Relaxed structures from a DFT study of H on N's site at the threading mixed (a+c) dislocation in GaN (P63mc)

They can include metastable forms and reference structures, such as a clean host or a free molecule. Learned potentials proposed many of the starting structures, and made any amorphous part.

The defect in the dipole's cell (Ga336HN335, charge +2), relaxed in r2SCAN:
672
Lattice="19.2073 -19.3712 2.4399 18.9034 19.3712 -3.2153 0 0 10.3674" pbc="T T T"
N 21.722 9.21 -1.766
N 16.992 11.979 -1.815
N 23.355 11.991 -1.781
N 20.197 11.976 -1.729
N 15.606 14.827 -1.689
N 18.795 14.757 -1.603
N 21.959 14.758 -1.609
Ga 28.042 7.45 -1.517
Ga 13.705 10.12 -1.528
Ga 15.304 7.27 -1.368
Ga 26.458 10.162 -1.374
N 20.657 17.536 -1.392
N 17.485 17.568 -1.371
Ga 24.916 7.425 -1.206
Ga 16.921 10.097 -1.241
Ga 23.313 10.155 -1.172
Ga 15.417 12.932 -1.232
Ga 24.956 12.914 -1.176
Ga 26.614 4.723 -1.14
Ga 18.557 7.338 -1.13
Ga 21.763 7.384 -1.083
Ga 20.136 10.122 -1.128
Ga 18.622 12.887 -1.08
Ga 21.805 12.903 -1.065
Ga 20.331 4.609 -0.918
Ga 23.502 4.652 -0.949
Ga 17.262 15.698 -0.923
Ga 20.42 15.673 -0.896
Ga 28.586 2.107 -0.807
Ga 22.281 1.871 -0.653
Ga 25.429 1.94 -0.721
Ga 19.124 18.457 -0.663
Ga 35.356 0.98 -0.577
Ga 32.218 1.26 -0.573
Ga 19.128 1.822 -0.636
Ga 30.295 -0.475 -0.485
Ga 27.249 -0.716 -0.391
N 32.568 4.773 -0.385
N 7.086 4.644 -0.274
Ga 12.85 0.538 -0.127
Ga 34.174 3.786 -0.103
N 10.359 4.579 -0.105
N 8.864 7.399 -0.062
Ga 28.936 -3.252 0.035
Ga 9.89 0.842 0.037
Ga 3.586 0.922 0.074
Ga 6.745 0.914 0.052
N 10.527 10.208 0.098
N 12.121 7.325 0.231
Ga 16.774 -3.803 0.301
Ga 5.452 3.697 0.274
Ga 8.66 3.664 0.339
N 29.547 4.803 0.252
N 13.72 4.406 0.406
N 27.978 7.472 0.422
N 13.746 10.142 0.444
Ga 7.208 6.467 0.455
Ga 11.931 3.569 0.563
Ga 10.428 6.407 0.648
N 15.338 7.268 0.605
N 26.41 10.184 0.57
N 12.199 -4.776 0.717
Ga 31.182 4.101 0.7
N 24.893 7.417 0.74
N 16.933 10.109 0.725
N 15.42 12.957 0.738
Ga 15.39 -6.592 0.819
N 26.59 4.691 0.802
N 18.572 7.323 0.833
N 20.128 10.129 0.829
N 23.287 10.165 0.778
N 24.906 12.948 0.772
N 10.644 -7.441 0.876
Ga 31.368 -6.419 0.884
H 32.017 -4.527 0.857
N 17.129 4.499 0.927
Ga 29.604 6.613 0.872
N 21.763 7.372 0.871
Ga 12.083 9.188 0.886
N 18.604 12.911 0.88
N 21.77 12.927 0.888
N 20.36 4.578 1.042
N 23.517 4.623 1.001
Ga 13.678 6.276 1.029
N 17.22 15.727 1.038
N 33.503 -1.7 1.113
N 28.65 2.013 1.142
Ga 28.022 9.276 1.054
Ga 13.789 11.957 1.137
N 20.373 15.707 1.058
N 7.559 -7.39 1.236
Ga 13.84 -4.066 1.175
N 25.48 1.884 1.237
Ga 15.307 9.135 1.219
Ga 12.276 -6.587 1.325
N 9.233 -4.668 1.266
N 16.007 1.636 1.346
N 19.16 1.778 1.323
N 22.32 1.834 1.304
Ga 26.503 6.536 1.305
Ga 24.888 9.248 1.341
N 19.077 18.494 1.29
N 30.294 -0.514 1.427
N 35.377 1.016 1.378
N 32.265 1.302 1.363
Ga 28.188 3.843 1.393
Ga 16.964 6.384 1.414
Ga 18.535 9.182 1.427
Ga 16.991 11.951 1.407
Ga 10.694 -9.241 1.491
N 6.179 -4.609 1.505
Ga 33.332 -3.562 1.485
Ga 23.375 6.479 1.515
Ga 21.734 9.218 1.465
Ga 20.195 11.963 1.5
Ga 23.363 11.987 1.454
Ga 15.619 14.771 1.537
N 11.206 -1.985 1.561
N 21.057 -0.965 1.634
N 24.206 -0.918 1.586
N 27.325 -0.816 1.552
Ga 15.604 3.504 1.586
Ga 20.198 6.442 1.552
Ga 18.788 14.734 1.62
Ga 21.95 14.742 1.623
N 8.071 -1.848 1.69
N 14.759 -1.364 1.695
N 17.888 -1.059 1.707
Ga 18.808 3.646 1.739
Ga 25.128 3.742 1.666
Ga 9.172 -6.505 1.778
Ga 10.836 -3.823 1.846
N 29.302 -3.471 1.832
N 4.916 -1.831 1.779
Ga 35.18 -0.853 1.818
N 12.832 0.571 1.801
Ga 21.992 3.698 1.756
N 34.144 3.853 1.829
Ga 20.644 17.516 1.836
N 22.985 -3.71 1.901
N 26.153 -3.664 1.902
Ga 32.102 -0.599 1.934
Ga 17.484 17.543 1.856
N 19.846 -3.752 1.994
N 3.61 0.944 2.028
N 6.77 0.943 2.006
N 9.905 0.886 1.988
Ga 23.951 0.959 2.014
Ga 27.14 1.066 1.962
Ga 30.383 1.525 2.033
N 23.077 -14.724 2.133
N 24.799 -6.462 2.13
Ga 7.784 -3.707 2.14
Ga 17.661 0.826 2.093
Ga 20.792 0.91 2.058
N 19.907 -14.724 2.205
N 24.829 -11.968 2.25
N 23.263 -9.23 2.244
N 21.608 -6.492 2.161
N 16.755 -3.885 2.236
Ga 14.652 0.575 2.245
Ga 33.868 2.004 2.158
N 5.476 3.721 2.231
N 21.63 -11.984 2.268
N 20.087 -9.253 2.346
N 26.484 -9.196 2.306
N 28.048 -6.397 2.278
Ga 4.664 -3.69 2.274
Ga 22.681 -1.837 2.345
Ga 25.836 -1.775 2.312
Ga 29.008 -1.624 2.274
N 8.693 3.702 2.301
N 16.787 -14.663 2.396
N 18.474 -11.975 2.43
N 18.462 -6.544 2.353
Ga 19.532 -1.887 2.417
Ga 12.881 -1.406 2.402
Ga 9.717 -1.001 2.389
N 7.23 6.484 2.415
Ga 16.38 -2.04 2.52
Ga 3.378 -0.92 2.516
Ga 6.541 -0.928 2.464
N 11.969 3.601 2.523
N 31.058 3.732 2.51
Ga 19.63 -18.448 2.563
N 16.931 -9.264 2.607
Ga 24.604 -4.587 2.613
Ga 27.863 -4.477 2.649
N 10.464 6.431 2.614
Ga 21.485 -15.682 2.741
N 15.333 -11.944 2.745
Ga 21.453 -4.628 2.658
Ga 11.57 1.7 2.718
Ga 8.396 1.818 2.734
Ga 5.229 1.852 2.727
Ga 23.216 -7.377 2.815
N 15.333 -6.564 2.757
N 31.387 -6.345 2.832
Ga 18.367 -4.69 2.838
Ga 2.067 1.85 2.759
N 29.545 6.533 2.809
Ga 18.346 -15.673 2.858
Ga 20.063 -12.92 2.945
Ga 23.223 -12.908 2.855
Ga 21.688 -10.158 2.928
Ga 24.864 -10.128 2.9
Ga 20.073 -7.417 2.931
Ga 26.416 -7.326 2.863
Ga 7.104 4.61 2.949
Ga 32.669 4.67 2.864
N 12.115 9.194 2.86
Ga 28.072 -10.121 3.03
N 13.785 -9.245 3.001
N 13.721 -3.776 2.992
N 13.736 6.296 3.007
N 27.972 9.239 2.994
Ga 18.546 -10.167 3.11
Ga 29.639 -7.297 3.146
Ga 10.364 4.526 3.108
N 13.749 12.029 3.094
Ga 16.939 -12.887 3.179
N 12.203 -11.899 3.19
Ga 16.958 -7.446 3.22
N 26.45 6.483 3.248
Ga 8.84 7.362 3.157
N 15.321 9.158 3.191
N 12.213 -6.528 3.264
Ga 15.307 -4.726 3.315
N 28.096 3.733 3.334
N 24.859 9.228 3.287
Ga 10.455 10.137 3.322
Ga 15.409 -10.148 3.438
N 10.638 -9.209 3.432
N 33.256 -3.564 3.427
N 16.984 6.374 3.379
Ga 12.08 7.281 3.441
N 18.538 9.188 3.387
N 21.722 9.209 3.418
N 16.979 11.985 3.372
N 23.354 11.989 3.403
N 15.536 3.52 3.523
Ga 29.691 4.745 3.495
N 20.185 6.422 3.508
N 23.342 6.445 3.465
N 20.194 11.975 3.456
N 15.612 14.823 3.499
Ga 13.83 -12.802 3.587
N 25.069 3.68 3.612
Ga 13.753 4.407 3.643
N 18.806 14.753 3.58
N 21.963 14.756 3.575
Ga 13.836 -7.449 3.66
N 9.11 -6.463 3.72
Ga 31.748 -4.662 3.713
N 18.766 3.618 3.696
N 21.945 3.654 3.71
Ga 28.042 7.448 3.666
Ga 13.694 10.115 3.675
N 10.738 -3.736 3.781
N 35.143 -0.827 3.769
Ga 15.303 7.268 3.819
Ga 26.458 10.161 3.81
N 20.664 17.535 3.793
N 17.497 17.572 3.818
Ga 12.266 -10.108 3.86
N 32.102 -0.614 3.869
N 27.091 0.981 3.92
Ga 16.916 10.098 3.944
Ga 12.35 -4.729 3.963
N 17.615 0.787 4.042
N 20.744 0.86 4.011
N 23.899 0.9 3.97
N 30.306 1.336 3.967
Ga 26.618 4.716 4.044
Ga 24.917 7.422 3.978
Ga 23.313 10.154 4.012
Ga 15.382 12.919 3.958
Ga 24.956 12.914 4.008
Ga 10.712 -7.418 4.122
N 7.714 -3.655 4.085
N 33.853 2.074 4.107
Ga 17.084 4.546 4.142
Ga 18.557 7.339 4.055
Ga 21.765 7.382 4.102
Ga 20.135 10.121 4.057
Ga 18.616 12.884 4.106
Ga 21.804 12.901 4.12
N 4.606 -3.649 4.224
N 28.968 -1.771 4.235
N 14.615 0.549 4.177
Ga 23.507 4.647 4.235
N 22.641 -1.89 4.299
N 25.805 -1.84 4.267
Ga 33.514 -1.712 4.337
N 12.825 -1.325 4.337
N 9.656 -0.946 4.348
Ga 20.334 4.608 4.266
Ga 17.303 15.701 4.286
Ga 20.429 15.673 4.292
N 19.486 -1.942 4.37
N 6.48 -0.879 4.419
Ga 28.601 2.087 4.381
N 19.65 -18.422 4.517
Ga 7.588 -7.388 4.478
Ga 9.265 -4.692 4.511
N 16.379 -2.118 4.47
N 3.323 -0.878 4.469
Ga 19.132 1.821 4.548
Ga 22.289 1.867 4.53
Ga 25.448 1.919 4.463
Ga 19.137 18.461 4.524
N 21.41 -4.67 4.608
N 24.588 -4.627 4.57
N 27.843 -4.558 4.637
Ga 35.365 0.983 4.598
Ga 32.216 1.245 4.599
Ga 15.983 1.709 4.57
N 21.501 -15.661 4.693
Ga 6.178 -4.624 4.743
Ga 30.317 -0.525 4.686
N 11.506 1.791 4.676
N 2.016 1.889 4.711
N 5.183 1.895 4.681
N 8.356 1.872 4.69
N 18.347 -15.647 4.806
N 23.232 -12.892 4.808
N 23.199 -7.394 4.77
N 26.423 -7.35 4.827
N 18.293 -4.749 4.781
Ga 11.154 -2.073 4.795
Ga 24.186 -0.88 4.815
Ga 27.324 -0.797 4.777
N 32.574 4.778 4.797
N 20.054 -12.906 4.894
N 21.674 -10.157 4.878
N 24.871 -10.126 4.857
N 20.03 -7.438 4.878
Ga 8.042 -1.882 4.917
Ga 14.729 -1.285 4.934
Ga 17.868 -0.998 4.93
Ga 21.033 -0.925 4.862
N 7.088 4.645 4.911
N 28.091 -10.132 4.996
Ga 4.895 -1.852 5.008
N 16.907 -12.87 5.12
N 18.51 -10.17 5.054
N 29.657 -7.363 5.097
Ga 22.963 -3.675 5.127
Ga 26.14 -3.625 5.11
Ga 12.851 0.538 5.057
Ga 34.174 3.783 5.079
N 10.361 4.581 5.079
N 8.864 7.402 5.125
N 16.89 -7.48 5.162
Ga 19.833 -3.712 5.227
Ga 29.338 -3.518 5.248
Ga 9.891 0.843 5.221
Ga 6.748 0.915 5.236
Ga 18.118 -17.504 5.277
N 15.19 -4.819 5.251
Ga 3.59 0.923 5.258
N 10.517 10.221 5.3
Ga 19.96 -14.756 5.439
Ga 23.113 -14.751 5.362
N 15.351 -10.172 5.379
Ga 21.602 -6.466 5.394
Ga 24.77 -6.436 5.356
N 29.546 4.808 5.434
N 12.121 7.333 5.415
N 13.757 -12.861 5.526
Ga 21.657 -11.994 5.501
Ga 24.834 -11.982 5.476
Ga 23.261 -9.221 5.474
Ga 26.456 -9.201 5.525
Ga 27.983 -6.392 5.484
N 31.129 -4.543 5.474
Ga 16.777 -3.802 5.484
Ga 5.453 3.698 5.458
Ga 8.661 3.665 5.523
Ga 16.861 -14.71 5.637
Ga 20.109 -9.244 5.583
N 13.761 -7.487 5.599
Ga 18.481 -6.516 5.594
N 13.723 4.411 5.592
Ga 7.209 6.469 5.641
N 27.977 7.473 5.606
N 13.719 10.198 5.643
Ga 18.523 -11.991 5.67
Ga 11.933 3.572 5.747
N 12.202 -10.144 5.799
Ga 16.977 -9.274 5.849
Ga 10.429 6.412 5.831
N 15.331 7.286 5.79
N 26.408 10.185 5.754
Ga 31.225 -6.521 5.898
N 12.199 -4.776 5.9
Ga 31.186 4.116 5.877
N 24.892 7.418 5.923
N 16.926 10.12 5.907
N 15.38 12.965 5.916
Ga 15.396 -11.981 5.987
Ga 15.391 -6.592 6.003
N 26.59 4.693 5.985
N 18.57 7.328 6.016
N 20.123 10.133 6.013
N 23.284 10.167 5.962
N 24.903 12.948 5.956
N 10.644 -7.442 6.06
N 17.127 4.505 6.111
Ga 29.603 6.616 6.055
N 21.762 7.374 6.054
Ga 12.08 9.203 6.067
N 18.585 12.915 6.063
N 21.763 12.929 6.072
Ga 13.841 -9.274 6.245
N 20.359 4.58 6.225
N 23.517 4.624 6.184
Ga 13.677 6.284 6.213
Ga 28.021 9.277 6.237
N 17.143 15.719 6.23
N 20.346 15.705 6.244
N 33.554 -1.605 6.291
N 28.659 2.016 6.33
Ga 13.689 12.076 6.294
Ga 12.272 -11.936 6.433
N 7.559 -7.391 6.42
Ga 13.84 -4.067 6.358
N 25.483 1.883 6.419
Ga 15.29 9.167 6.397
Ga 12.275 -6.587 6.509
N 9.234 -4.668 6.45
N 32.265 1.318 6.54
N 16.007 1.639 6.529
N 19.16 1.78 6.506
N 22.321 1.835 6.487
Ga 26.502 6.537 6.488
Ga 24.886 9.249 6.525
N 19.059 18.49 6.475
N 30.313 -0.538 6.602
N 35.393 1.047 6.558
Ga 28.189 3.847 6.573
Ga 16.96 6.393 6.596
Ga 18.528 9.188 6.609
Ga 21.73 9.22 6.649
Ga 16.962 11.964 6.586
Ga 23.358 11.989 6.637
Ga 10.694 -9.242 6.675
N 6.181 -4.61 6.689
N 11.207 -1.985 6.745
N 27.331 -0.827 6.723
Ga 20.196 6.445 6.735
Ga 23.374 6.48 6.698
Ga 20.183 11.969 6.683
Ga 15.471 14.769 6.723
Ga 33.58 -3.4 6.768
N 21.059 -0.964 6.817
N 24.211 -0.917 6.769
Ga 15.602 3.508 6.768
Ga 25.128 3.743 6.847
Ga 18.744 14.736 6.809
Ga 21.934 14.744 6.807
N 8.072 -1.848 6.874
N 14.76 -1.362 6.879
N 17.89 -1.057 6.89
Ga 18.807 3.649 6.922
Ga 21.992 3.699 6.939
Ga 9.172 -6.505 6.961
Ga 10.836 -3.823 7.03
N 4.919 -1.831 6.963
Ga 35.224 -0.801 7.021
N 12.832 0.572 6.985
N 34.144 3.861 7.012
Ga 17.456 17.538 7.041
Ga 20.631 17.515 7.021
N 22.991 -3.707 7.082
N 26.171 -3.659 7.072
Ga 32.109 -0.564 7.131
Ga 27.141 1.066 7.128
N 18.066 -17.461 7.229
N 19.849 -3.751 7.177
N 29.354 -3.5 7.229
N 3.614 0.946 7.212
N 6.771 0.944 7.189
N 9.906 0.887 7.172
Ga 20.792 0.911 7.24
Ga 23.951 0.96 7.196
Ga 30.398 1.574 7.225
N 23.078 -14.724 7.316
N 21.609 -6.491 7.345
N 24.8 -6.46 7.315
Ga 7.785 -3.707 7.324
Ga 17.661 0.828 7.276
Ga 33.872 2.015 7.341
N 19.908 -14.724 7.388
N 24.83 -11.968 7.434
N 23.263 -9.229 7.428
N 16.757 -3.884 7.42
Ga 28.985 -1.579 7.441
Ga 14.652 0.576 7.428
N 5.48 3.725 7.415
N 21.631 -11.984 7.452
N 20.087 -9.253 7.529
N 26.482 -9.198 7.488
N 18.463 -6.543 7.537
N 28.039 -6.397 7.452
Ga 4.667 -3.69 7.459
Ga 22.681 -1.836 7.526
Ga 25.833 -1.773 7.49
N 8.695 3.706 7.485
N 16.787 -14.665 7.579
N 18.474 -11.975 7.614
Ga 31.107 -4.349 7.6
Ga 19.533 -1.886 7.599
Ga 12.882 -1.405 7.586
Ga 9.718 -1.001 7.572
Ga 6.543 -0.927 7.648
N 7.239 6.497 7.601
Ga 19.636 -18.445 7.746
Ga 16.38 -2.039 7.704
Ga 3.382 -0.918 7.701
N 11.969 3.604 7.708
N 31.054 3.734 7.684
N 16.932 -9.263 7.791
Ga 21.455 -4.627 7.84
Ga 24.602 -4.585 7.784
Ga 27.784 -4.507 7.847
N 10.468 6.439 7.798
Ga 21.487 -15.681 7.924
N 15.335 -11.942 7.929
N 15.333 -6.563 7.941
N 31.299 -6.288 7.864
Ga 11.571 1.701 7.902
Ga 8.397 1.821 7.918
Ga 2.071 1.853 7.943
Ga 5.231 1.855 7.911
Ga 18.348 -15.672 8.041
Ga 23.223 -12.908 8.039
Ga 23.217 -7.377 8
Ga 26.416 -7.331 8.049
Ga 18.368 -4.689 8.021
Ga 32.668 4.67 8.05
N 29.546 6.535 7.992
N 12.124 9.208 8.041
Ga 20.063 -12.919 8.128
Ga 21.688 -10.157 8.111
Ga 24.864 -10.128 8.084
Ga 20.074 -7.416 8.115
Ga 7.108 4.617 8.133
Ga 28.072 -10.114 8.22
N 13.785 -9.244 8.184
N 13.721 -3.775 8.174
N 13.735 6.301 8.191
N 27.973 9.24 8.178
Ga 18.546 -10.167 8.293
Ga 29.654 -7.26 8.325
Ga 10.364 4.531 8.292
Ga 8.852 7.381 8.341
N 13.768 12.057 8.283
Ga 16.939 -12.887 8.362
N 12.204 -11.898 8.374
Ga 16.959 -7.445 8.404
N 12.213 -6.528 8.448
N 26.448 6.488 8.431
N 15.328 9.162 8.368
Ga 15.308 -4.724 8.498
N 28.093 3.746 8.513
N 24.858 9.23 8.47
Ga 10.494 10.189 8.503
Ga 15.41 -10.146 8.622
N 10.637 -9.208 8.616
N 33.035 -3.577 8.567
N 16.984 6.376 8.561
N 23.34 6.448 8.648
Ga 12.081 7.289 8.625
N 18.541 9.187 8.57
N 15.534 3.522 8.704
Ga 29.691 4.749 8.681
N 20.185 6.423 8.691
Ga 13.833 -12.799 8.771
Ga 13.836 -7.448 8.843
N 25.063 3.691 8.792
Ga 13.751 4.408 8.824
N 9.108 -6.462 8.904
N 18.764 3.62 8.879
N 21.942 3.656 8.893
Ga 12.266 -10.107 9.043
N 10.737 -3.736 8.965
N 35.111 -0.828 8.964
Ga 12.349 -4.728 9.147
N 32.077 -0.584 9.061
N 27.064 1.018 9.087
N 17.612 0.787 9.225
N 20.738 0.862 9.193
N 23.889 0.907 9.152
N 30.301 1.372 9.155
Ga 10.711 -7.417 9.305
N 7.71 -3.656 9.269
N 33.853 2.081 9.289
Ga 17.082 4.547 9.324
N 4.596 -3.649 9.408
N 25.779 -1.827 9.448
N 28.886 -1.629 9.38
N 14.613 0.549 9.361
N 22.626 -1.89 9.48
Ga 33.454 -1.728 9.523
N 12.823 -1.325 9.521
N 9.654 -0.946 9.531
N 19.48 -1.942 9.553
N 6.476 -0.879 9.603
N 19.655 -18.418 9.701
Ga 7.585 -7.386 9.661
Ga 9.263 -4.692 9.695
N 24.548 -4.632 9.742
N 16.376 -2.118 9.653
N 3.314 -0.88 9.654
N 21.395 -4.674 9.79
N 27.734 -4.556 9.789
Ga 15.981 1.71 9.753
N 21.504 -15.658 9.877
Ga 6.171 -4.623 9.927
N 11.504 1.791 9.86
N 2.011 1.888 9.895
N 5.181 1.894 9.864
N 8.354 1.871 9.873
N 18.352 -15.638 9.99
N 23.236 -12.889 9.993
N 24.881 -10.119 10.042
N 23.203 -7.395 9.954
N 26.448 -7.336 10.015
N 18.287 -4.75 9.965
Ga 11.153 -2.073 9.979
Ga 21.023 -0.923 10.046
Ga 24.161 -0.871 10.001
N 20.056 -12.903 10.077
N 21.677 -10.155 10.062
N 20.03 -7.439 10.061
Ga 8.04 -1.882 10.101
Ga 14.727 -1.285 10.118
Ga 17.864 -0.997 10.113
N 18.511 -10.169 10.237
N 28.117 -10.091 10.186
Ga 4.889 -1.852 10.192
N 16.907 -12.868 10.303
N 16.889 -7.481 10.346
N 29.767 -7.209 10.323
Ga 22.937 -3.674 10.315
Ga 26.047 -3.612 10.318
N 15.188 -4.819 10.435
Ga 19.824 -3.713 10.412
Ga 18.13 -17.49 10.465
Ga 23.116 -14.749 10.546
Ga 24.774 -6.436 10.541
Ga 19.964 -14.751 10.624
N 15.351 -10.172 10.563
Ga 21.602 -6.467 10.578
N 13.756 -12.862 10.711
Ga 21.66 -11.992 10.685
Ga 24.838 -11.976 10.66
Ga 23.265 -9.22 10.658
Ga 26.465 -9.188 10.713
Ga 28.004 -6.355 10.688
Ga 16.862 -14.707 10.821
Ga 20.11 -9.244 10.767
N 13.76 -7.486 10.783
Ga 18.481 -6.516 10.778
Ga 18.524 -11.99 10.853
N 12.202 -10.143 10.982
Ga 16.977 -9.274 11.033
Ga 15.395 -11.981 11.171
Ga 13.841 -9.273 11.429
Ga 12.272 -11.934 11.618
N 18.06 -17.462 12.416
